Relaxed structures: Fm-3m Al(110) on Fd-3m LaRh2(110)

11 cells of Al(110) on 3 of LaRh2(110), with [3-3-2] along [1-1-2]; the film is strained by +0.1% and +0.1% in the plane and +0.1% along its normal. The learned potential PET-MAD placed the film on the substrate, for up to three pairs of terminations. DFT then relaxed up to 6 Å on each side of the interface, with the rest of the substrate held and the rest of the film rigid, and the same atoms of each slab alone.

The interface (Al99La30Rh60), relaxed in r2SCAN+rVV10:
189
Lattice="5.3938 7.628 0 -10.7876 7.628 0 0 0 38.4" pbc="T T F"
La -0.009 2.224 6.823
La -5.403 9.852 6.823
La -0.009 9.852 6.823
La -8.095 7.329 6.851
La -2.701 7.329 6.851
La 2.693 7.329 6.851
Rh -6.735 4.763 7.053
Rh -4.037 4.763 7.057
Rh -1.341 4.763 7.053
Rh 1.357 4.763 7.057
Rh -6.735 12.391 7.053
Rh -4.037 12.391 7.057
Rh -2.689 2.838 8.19
Rh -5.39 6.692 8.19
Rh 0.003 6.692 8.19
Rh -8.083 10.466 8.19
Rh -2.689 10.466 8.19
Rh -5.39 14.32 8.19
Rh -1.346 0.952 9.496
Rh -9.438 8.581 9.491
Rh -6.739 8.58 9.496
Rh -4.044 8.581 9.491
Rh -1.346 8.58 9.496
Rh 1.35 8.581 9.491
La 0.002 3.803 9.663
La -8.09 5.726 9.666
La -2.696 5.726 9.666
La 2.697 5.726 9.666
La -5.392 11.431 9.663
La 0.002 11.431 9.663
Rh -2.695 2.835 10.896
Rh -5.391 6.696 10.892
Rh 0.003 6.696 10.892
Rh -8.089 10.463 10.896
Rh -2.695 10.463 10.896
Rh -5.391 14.324 10.892
La 0 1.907 12.266
Rh -6.742 4.768 12.266
Rh -4.045 4.768 12.266
Rh -1.349 4.768 12.266
Rh 1.349 4.768 12.266
La -8.091 7.628 12.266
La -2.697 7.628 12.266
La 2.697 7.628 12.266
La -5.394 9.535 12.266
La 0 9.535 12.266
Rh -6.742 12.396 12.266
Rh -4.045 12.396 12.266
Rh -2.697 2.861 13.614
Rh -5.394 6.674 13.614
Rh 0 6.675 13.614
Rh -8.091 10.489 13.614
Rh -2.697 10.489 13.614
Rh -5.394 14.303 13.614
La -2.702 5.631 14.832
La 0 3.813 14.866
La 2.704 5.656 14.923
Rh -9.433 8.551 14.936
Rh -1.334 8.585 14.918
Rh 1.332 8.579 14.944
Rh 4.05 8.577 14.929
La -0.01 11.423 14.918
La -2.737 13.318 14.899
Rh -6.702 8.624 14.963
Rh -4.051 8.675 14.967
La -5.412 11.373 15.063
Rh -2.693 2.841 16.322
Rh -0.024 6.595 16.265
Rh -5.283 6.687 16.26
Rh -2.558 10.523 16.348
Rh -8.086 10.576 16.331
Rh -5.484 14.242 16.304
La -2.712 7.513 17.328
La 2.622 7.638 17.434
La -7.815 7.766 17.399
La 0.112 1.928 17.491
Rh -4.046 4.693 17.646
Rh -6.725 5.002 17.603
Rh -1.378 4.723 17.662
Rh 1.23 4.745 17.697
La -0.073 9.531 17.683
Rh -3.99 12.371 17.659
La -5.097 9.888 18.122
Rh -6.884 12.306 18.098
Al -5.402 14 18.808
Rh -2.529 2.671 19.246
Rh -2.296 10.744 19.305
Al -5.404 4.46 19.602
Al -2.797 5.361 19.655
Al -2.579 13.248 19.711
Al -0.204 4.023 19.787
Al 2.048 5.632 19.759
Rh -5.042 6.982 19.757
Rh -0.508 6.614 19.855
Rh -8.487 10.635 19.863
Rh -9.374 7.786 20.07
Al -2.731 8.412 20.227
Al -0.986 0.923 20.317
Al -7.053 8.5 20.417
Al 1.374 8.497 20.377
Al -6.348 11.822 20.48
Al -3.836 11.039 21.201
Al -0.94 10.575 21.528
Al -2.287 2.752 21.678
Al -4.892 8.439 21.829
Al -4.279 13.818 21.839
Al -1.402 5.29 21.931
Al -5.564 5.796 21.881
Al -9.185 9.326 21.896
Al 2.172 4.278 22.011
Al 2.853 6.958 21.986
Al -0.857 7.866 21.952
Al -0.496 0.59 23.142
Al -6.681 10.167 23.053
Al -3.906 4.111 23.223
Al -7.327 7.497 23.166
Al 1.189 8.97 23.154
Al -2.809 9.487 23.202
Al -2.375 12.332 23.176
Al -6.291 12.86 23.24
Al -0.04 3.354 23.265
Al -3.273 6.784 23.267
Al 0.679 6.114 23.377
Al -5.059 8.5 24.643
Al -8.968 9.208 24.629
Al -0.626 10.606 24.622
Al -4.555 11.263 24.621
Al -4.097 14.069 24.606
Al -2.122 2.3 24.66
Al 2.309 4.304 24.727
Al -1.637 5.07 24.719
Al -5.559 5.778 24.668
Al 2.832 7.146 24.706
Al -1.091 7.845 24.69
Al -0.39 0.544 26.073
Al 0.1 3.318 26.073
Al -3.823 4.011 26.073
Al 0.591 6.092 26.073
Al -3.332 6.785 26.073
Al -7.255 7.479 26.073
Al 1.081 8.866 26.073
Al -2.842 9.559 26.073
Al -6.765 10.252 26.073
Al -2.352 12.333 26.073
Al -6.274 13.026 26.073
Al -2.107 2.275 27.51
Al 2.306 4.355 27.51
Al -1.617 5.049 27.51
Al -5.54 5.742 27.51
Al 2.796 7.129 27.51
Al -1.127 7.823 27.51
Al -5.05 8.516 27.51
Al -8.972 9.21 27.51
Al -0.637 10.597 27.51
Al -4.559 11.29 27.51
Al -4.069 14.064 27.51
Al -0.39 0.54 28.881
Al 0.1 3.313 28.881
Al -3.822 4.007 28.881
Al 0.591 6.087 28.881
Al -3.332 6.781 28.881
Al -7.255 7.474 28.881
Al 1.081 8.861 28.881
Al -2.842 9.555 28.881
Al -6.765 10.248 28.881
Al -2.351 12.328 28.881
Al -6.274 13.022 28.881
Al -2.107 2.266 30.349
Al 2.306 4.346 30.349
Al -1.617 5.04 30.349
Al -5.54 5.733 30.349
Al 2.796 7.12 30.349
Al -1.127 7.814 30.349
Al -5.05 8.507 30.349
Al -8.972 9.201 30.349
Al -0.636 10.588 30.349
Al -4.559 11.281 30.349
Al -4.069 14.055 30.349
Al -0.392 0.53 31.662
Al 0.099 3.304 31.662
Al -3.824 3.998 31.662
Al 0.589 6.078 31.662
Al -3.334 6.771 31.662
Al -7.256 7.465 31.662
Al 1.08 8.852 31.662
Al -2.843 9.545 31.662
Al -6.766 10.239 31.662
Al -2.353 12.319 31.662
Al -6.276 13.012 31.662

The strained slab of Fm-3m Al(110) alone (Al99), relaxed in r2SCAN+rVV10:
99
Lattice="5.3938 7.628 0 -10.7876 7.628 0 0 0 25.6" pbc="T T F"
Al -0.384 0.557 7.13
Al 0.107 3.331 7.13
Al -3.816 4.025 7.13
Al 0.597 6.105 7.13
Al -3.326 6.798 7.13
Al -7.249 7.492 7.13
Al 1.087 8.879 7.13
Al -2.836 9.572 7.13
Al -6.758 10.266 7.13
Al -2.345 12.346 7.13
Al -6.268 13.04 7.13
Al -2.1 2.291 8.488
Al 2.313 4.372 8.488
Al -1.61 5.065 8.488
Al -5.533 5.758 8.488
Al 2.803 7.145 8.488
Al -1.12 7.839 8.488
Al -5.042 8.532 8.488
Al -8.965 9.226 8.488
Al -0.629 10.613 8.488
Al -4.552 11.306 8.489
Al -4.062 14.08 8.488
Al -0.384 0.558 9.932
Al 0.106 3.331 9.932
Al -3.816 4.025 9.932
Al 0.597 6.105 9.932
Al -3.326 6.799 9.932
Al -7.249 7.492 9.932
Al 1.087 8.879 9.932
Al -2.836 9.573 9.932
Al -6.759 10.266 9.932
Al -2.345 12.346 9.932
Al -6.268 13.04 9.932
Al -2.1 2.291 11.356
Al 2.313 4.371 11.356
Al -1.61 5.065 11.356
Al -5.533 5.758 11.356
Al 2.803 7.145 11.356
Al -1.12 7.839 11.356
Al -5.042 8.532 11.356
Al -8.965 9.226 11.356
Al -0.629 10.612 11.356
Al -4.552 11.306 11.356
Al -4.062 14.08 11.356
Al -0.384 0.557 12.794
Al 0.106 3.331 12.794
Al -3.817 4.025 12.794
Al 0.596 6.105 12.794
Al -3.326 6.799 12.794
Al -7.249 7.492 12.794
Al 1.087 8.879 12.794
Al -2.836 9.572 12.794
Al -6.759 10.266 12.794
Al -2.346 12.346 12.794
Al -6.269 13.04 12.794
Al -2.102 2.288 14.232
Al 2.311 4.369 14.232
Al -1.611 5.062 14.232
Al -5.534 5.756 14.232
Al 2.802 7.143 14.232
Al -1.121 7.836 14.232
Al -5.044 8.53 14.232
Al -8.966 9.223 14.232
Al -0.631 10.61 14.232
Al -4.553 11.303 14.232
Al -4.063 14.077 14.232
Al -0.384 0.553 15.603
Al 0.106 3.327 15.603
Al -3.817 4.02 15.603
Al 0.596 6.101 15.603
Al -3.326 6.794 15.603
Al -7.249 7.487 15.603
Al 1.087 8.874 15.603
Al -2.836 9.568 15.603
Al -6.759 10.261 15.603
Al -2.345 12.342 15.603
Al -6.268 13.035 15.603
Al -2.102 2.279 17.07
Al 2.312 4.36 17.07
Al -1.611 5.053 17.07
Al -5.534 5.747 17.07
Al 2.802 7.134 17.07
Al -1.121 7.827 17.07
Al -5.044 8.521 17.07
Al -8.966 9.214 17.07
Al -0.631 10.601 17.07
Al -4.553 11.294 17.07
Al -4.063 14.068 17.07
Al -0.386 0.544 18.383
Al 0.105 3.318 18.383
Al -3.818 4.011 18.383
Al 0.595 6.091 18.383
Al -3.328 6.785 18.383
Al -7.25 7.478 18.383
Al 1.085 8.865 18.383
Al -2.837 9.559 18.383
Al -6.76 10.252 18.383
Al -2.347 12.332 18.383
Al -6.27 13.026 18.383

The interface (Al99La30Rh60), relaxed in r2SCAN+rVV10:
189
Lattice="5.3938 7.628 0 -10.7876 7.628 0 0 0 38.4" pbc="T T F"
Rh -2.679 3.082 6.504
Rh -8.073 10.71 6.504
Rh -2.679 10.71 6.504
La 0.003 3.451 7.17
La -5.391 11.079 7.17
La 0.003 11.079 7.17
La -8.09 5.859 7.479
La -2.696 5.859 7.479
La 2.698 5.859 7.479
Rh -9.436 8.576 7.745
Rh -6.74 8.571 7.746
Rh -4.042 8.576 7.745
Rh -1.346 8.571 7.746
Rh 1.352 8.576 7.745
Rh 4.048 8.571 7.746
Rh -5.39 6.635 8.876
Rh 0.004 6.635 8.876
Rh -5.39 14.263 8.876
Rh -2.694 2.842 9.02
Rh -8.088 10.47 9.02
Rh -2.694 10.47 9.02
Rh -4.059 4.753 10.197
Rh -1.338 4.758 10.197
Rh 1.335 4.753 10.197
Rh -6.732 12.386 10.197
Rh -4.059 12.381 10.197
Rh -1.338 12.386 10.197
La -0.005 1.975 10.26
La -8.095 7.601 10.317
La -2.701 7.601 10.317
La 2.693 7.601 10.317
La -5.399 9.603 10.26
La -0.005 9.603 10.26
Rh -5.394 6.656 11.601
Rh 0 6.656 11.601
Rh -5.394 14.284 11.601
Rh -2.696 2.889 11.658
Rh -8.09 10.517 11.658
Rh -2.696 10.517 11.658
Rh -1.348 0.954 12.969
La -5.394 3.814 12.969
La 0 3.814 12.969
La -8.091 5.721 12.969
La -2.697 5.721 12.969
La 2.697 5.721 12.969
Rh -9.439 8.582 12.969
Rh -6.742 8.582 12.969
Rh -4.045 8.582 12.969
Rh -1.349 8.582 12.969
Rh 1.348 8.582 12.969
La -5.394 11.442 12.969
Rh -2.703 2.815 14.329
Rh 0.047 6.627 14.298
Rh -5.42 6.688 14.265
Rh -5.411 14.295 14.336
Rh -8.068 10.42 14.383
Rh -2.723 10.459 14.379
Rh -4.06 4.79 15.543
La -2.714 7.723 15.546
La 0.018 1.911 15.617
Rh -1.287 4.718 15.589
La -8.115 7.617 15.601
La 0.028 9.441 15.562
Rh -1.396 12.425 15.595
Rh 1.38 4.681 15.697
La 2.731 7.625 15.694
La -5.421 9.534 15.686
Rh -6.733 12.365 15.651
Rh -4.078 12.394 15.684
Rh -2.684 2.903 17.016
Rh 0.099 6.595 17.009
Rh -5.43 6.727 16.981
Rh -7.979 10.398 17.13
Rh -2.753 10.554 17.069
Rh -5.451 14.216 17.095
La -2.582 5.667 17.898
La -0.104 11.471 17.986
La 2.681 5.632 18.258
La -8.15 5.85 18.334
Rh -1.408 8.577 18.296
Rh -9.358 8.491 18.365
Rh -1.364 1 18.47
Rh 1.334 8.639 18.549
Rh -4.135 8.679 18.46
La -5.52 11.304 18.506
La 0.215 3.446 18.567
Al -5.328 6.814 19.53
Al -0.037 6.841 19.521
Al -2.821 2.888 19.586
Al -5.453 14.501 19.686
Rh -6.892 8.697 19.826
Rh -2.566 10.444 20.064
Al -2.596 7.722 20.213
Al -0.218 9.476 20.366
Rh -3.943 5.014 20.543
Al 2.817 7.916 20.516
Al -9.175 8.759 20.752
Al -4.714 9.274 20.802
Rh 2.312 3.567 20.933
Al -1.49 4.999 20.961
Al -0.985 12.079 21.091
Al -3.789 12.291 21.201
Al 1.177 5.639 21.594
Al -6.577 12.725 21.616
Al -7.301 6.986 21.795
Al 0.06 2.977 22.04
Al -6.883 9.78 22.105
Al -3.842 3.371 22.272
Al 5.033 7.717 22.256
Al -2.605 9.397 22.324
Al -3.382 6.482 22.396
Al 0.978 8.293 22.394
Al -2.065 1.777 23.466
Al 2.304 3.91 23.462
Al -5.61 5.351 23.506
Al 2.844 6.673 23.539
Al -5.107 8.17 23.52
Al -4.689 10.91 23.451
Al -4.062 13.565 23.515
Al -1.568 4.601 23.6
Al -1.163 7.341 23.577
Al -8.964 8.687 23.569
Al -0.564 10.229 23.675
Al 0.136 2.858 24.914
Al 0.62 5.626 24.9
Al -7.277 7.008 24.948
Al -6.801 9.802 24.949
Al -2.398 11.863 24.943
Al -6.296 12.554 24.937
Al -3.788 3.583 25.004
Al 5.015 7.697 25.006
Al -2.882 9.132 24.994
Al -3.369 6.337 25.053
Al 1.1 8.399 25.051
Al -2.114 1.819 26.406
Al 2.299 3.899 26.406
Al -1.624 4.592 26.406
Al -5.546 5.286 26.406
Al 2.79 6.673 26.406
Al -1.133 7.366 26.406
Al -5.056 8.06 26.406
Al -8.979 8.753 26.406
Al -0.643 10.14 26.406
Al -4.566 10.833 26.406
Al -4.075 13.607 26.406
Al 0.091 2.856 27.843
Al -3.831 3.55 27.843
Al 0.582 5.63 27.843
Al -3.341 6.323 27.843
Al -7.264 7.017 27.843
Al 4.995 7.71 27.843
Al 1.072 8.404 27.843
Al -2.851 9.097 27.843
Al -6.773 9.791 27.843
Al -2.36 11.871 27.843
Al -6.283 12.564 27.843
Al -2.114 1.814 29.214
Al 2.299 3.894 29.214
Al -1.623 4.588 29.214
Al -5.546 5.281 29.214
Al 2.79 6.668 29.214
Al -1.133 7.362 29.214
Al -5.056 8.055 29.214
Al -8.979 8.748 29.214
Al -0.643 10.135 29.214
Al -4.566 10.829 29.214
Al -4.075 13.603 29.214
Al 0.092 2.847 30.682
Al -3.831 3.54 30.682
Al 0.582 5.621 30.682
Al -3.341 6.314 30.682
Al -7.264 7.008 30.682
Al 4.995 7.701 30.682
Al 1.072 8.395 30.682
Al -2.851 9.088 30.682
Al -6.773 9.781 30.682
Al -2.36 11.862 30.682
Al -6.283 12.555 30.682
Al -2.115 1.805 31.995
Al 2.298 3.885 31.995
Al -1.625 4.579 31.995
Al -5.548 5.272 31.995
Al 2.788 6.659 31.995
Al -1.135 7.352 31.995
Al -5.057 8.046 31.995
Al -8.98 8.739 31.995
Al -0.644 10.126 31.995
Al -4.567 10.82 31.995
Al -4.077 13.594 31.995

The interface (Al99La30Rh60), relaxed in r2SCAN+rVV10:
189
Lattice="5.3938 7.628 0 -10.7876 7.628 0 0 0 38.4" pbc="T T F"
Rh -2.691 2.946 6.597
Rh -5.393 6.596 6.597
Rh 0.001 6.596 6.597
Rh -8.085 10.574 6.597
Rh -2.691 10.574 6.597
Rh -5.393 14.224 6.597
La 0 3.615 7.297
La -8.095 5.915 7.297
La -2.702 5.915 7.297
La 2.692 5.915 7.297
La -5.393 11.243 7.297
La 0 11.243 7.297
Rh -9.441 8.581 7.846
Rh -6.747 8.578 7.844
Rh -4.047 8.581 7.846
Rh -1.354 8.578 7.844
Rh 1.347 8.581 7.846
Rh 4.04 8.578 7.844
Rh -2.697 2.909 9.112
Rh -5.392 6.624 9.11
Rh 0.002 6.624 9.11
Rh -8.091 10.537 9.112
Rh -2.697 10.537 9.112
Rh -5.392 14.252 9.11
La -0.005 1.972 10.382
Rh -6.742 4.767 10.386
Rh -4.049 4.764 10.388
Rh -1.348 4.767 10.386
Rh 1.345 4.764 10.388
La -8.094 7.561 10.381
La -2.7 7.561 10.381
La 2.694 7.561 10.381
La -5.399 9.6 10.382
La -0.005 9.6 10.382
Rh -6.742 12.395 10.386
Rh -4.049 12.392 10.388
Rh -2.697 2.861 11.79
Rh -5.394 6.674 11.79
Rh 0 6.675 11.79
Rh -8.091 10.489 11.79
Rh -2.697 10.489 11.79
Rh -5.394 14.303 11.79
Rh -1.348 0.954 13.139
La -5.394 3.814 13.139
La 0 3.814 13.139
La -8.091 5.721 13.139
La -2.697 5.721 13.139
La 2.697 5.721 13.139
Rh -9.439 8.582 13.139
Rh -6.742 8.582 13.139
Rh -4.045 8.582 13.139
Rh -1.349 8.582 13.139
Rh 1.348 8.582 13.139
La -5.394 11.442 13.139
Rh -2.697 2.813 14.498
Rh -5.388 6.711 14.498
Rh 0.003 6.742 14.525
Rh -8.103 10.466 14.503
Rh -2.696 10.462 14.535
Rh -5.408 14.323 14.541
La -0.018 1.745 15.735
Rh -1.356 4.785 15.74
Rh -6.747 4.797 15.786
Rh -4.041 4.766 15.764
Rh 1.361 4.804 15.783
La -8.096 7.648 15.807
La -2.687 7.76 15.762
La -5.41 9.489 15.778
La 0.018 9.492 15.809
Rh -6.765 12.384 15.812
Rh -4.05 12.401 15.804
La 2.673 7.629 15.856
Rh -2.675 2.846 17.175
Rh -5.353 6.693 17.172
Rh -8.14 10.484 17.181
Rh -0.02 6.734 17.261
Rh -2.682 10.542 17.269
Rh -5.435 14.252 17.294
La 0.002 3.767 18.087
La -2.635 5.836 18.236
La -5.416 11.418 18.297
La -0.009 11.444 18.305
La -2.731 13.365 18.402
La 2.644 5.845 18.567
Rh -6.798 8.519 18.735
Rh -9.463 8.442 18.841
Rh -4.094 8.694 18.772
Rh 4.018 8.504 18.903
Rh 1.31 8.642 18.882
Rh -1.393 8.666 18.936
Al -2.666 2.864 19.676
Al -5.371 6.745 19.698
Al -8.186 10.375 19.677
Al -0.035 6.903 19.97
Al -2.744 10.47 20.007
Al -5.414 14.357 20.102
Al 0.051 1.788 20.735
Al -2.91 7.835 20.758
Al -5.544 9.32 20.801
Al -8.035 7.825 20.903
Al -0.032 9.545 20.882
Al 0.649 4.517 20.977
Al -3.82 4.826 21.044
Al 2.641 8.242 21.05
Al -6.589 11.991 21.052
Al -6.518 4.673 21.259
Al -3.955 12.476 21.586
Al -1.447 6.027 22.094
Al -1.735 3.306 22.17
Al 2.54 5.915 22.331
Al -5.149 6.932 22.305
Al -8.57 10.372 22.299
Al 0.566 7.58 23.024
Al -5.703 14.23 23.081
Al 1.227 10.157 23.238
Al -2.466 10.699 23.17
Al -7.517 5.992 23.344
Al -2.914 8.015 23.439
Al -6.854 8.68 23.389
Al -0.023 1.657 23.452
Al -6.362 11.46 23.543
Al 0.453 4.552 23.586
Al -3.513 5.155 23.622
Al 2.99 8.263 24.474
Al -5.8 4.173 24.784
Al -9.133 7.621 24.849
Al -4.649 9.721 24.802
Al -4.175 12.484 24.767
Al -1.774 3.374 24.895
Al -1.272 6.283 24.874
Al -5.217 6.956 24.946
Al -0.786 9.066 24.879
Al -8.628 10.386 24.947
Al 2.676 5.58 24.952
Al -0.054 1.734 26.307
Al 0.436 4.508 26.307
Al -3.486 5.202 26.307
Al -7.409 5.895 26.307
Al 0.927 7.282 26.307
Al -2.996 7.976 26.307
Al -6.919 8.669 26.307
Al 1.417 10.056 26.307
Al -2.506 10.749 26.307
Al -6.428 11.443 26.307
Al -5.938 14.217 26.307
Al -1.771 3.466 27.744
Al -5.694 4.159 27.744
Al 2.642 5.546 27.744
Al -1.281 6.239 27.744
Al -5.204 6.933 27.744
Al -9.127 7.626 27.744
Al 3.132 8.32 27.744
Al -0.791 9.013 27.744
Al -4.713 9.707 27.744
Al -8.636 10.4 27.744
Al -4.223 12.48 27.744
Al -0.054 1.73 29.115
Al 0.436 4.504 29.115
Al -3.486 5.197 29.115
Al -7.409 5.891 29.115
Al 0.927 7.278 29.115
Al -2.996 7.971 29.115
Al -6.919 8.665 29.115
Al 1.417 10.051 29.115
Al -2.506 10.745 29.115
Al -6.428 11.438 29.115
Al -5.938 14.212 29.115
Al -1.771 3.456 30.582
Al -5.694 4.15 30.582
Al 2.642 5.537 30.582
Al -1.281 6.23 30.582
Al -5.204 6.924 30.582
Al -9.127 7.617 30.582
Al 3.132 8.311 30.582
Al -0.791 9.004 30.582
Al -4.713 9.697 30.582
Al -8.636 10.391 30.582
Al -4.223 12.471 30.582
Al -0.055 1.721 31.896
Al 0.435 4.495 31.896
Al -3.488 5.188 31.896
Al -7.41 5.881 31.896
Al 0.925 7.268 31.896
Al -2.997 7.962 31.896
Al -6.92 8.655 31.896
Al 1.416 10.042 31.896
Al -2.507 10.736 31.896
Al -6.43 11.429 31.896
Al -5.939 14.203 31.896
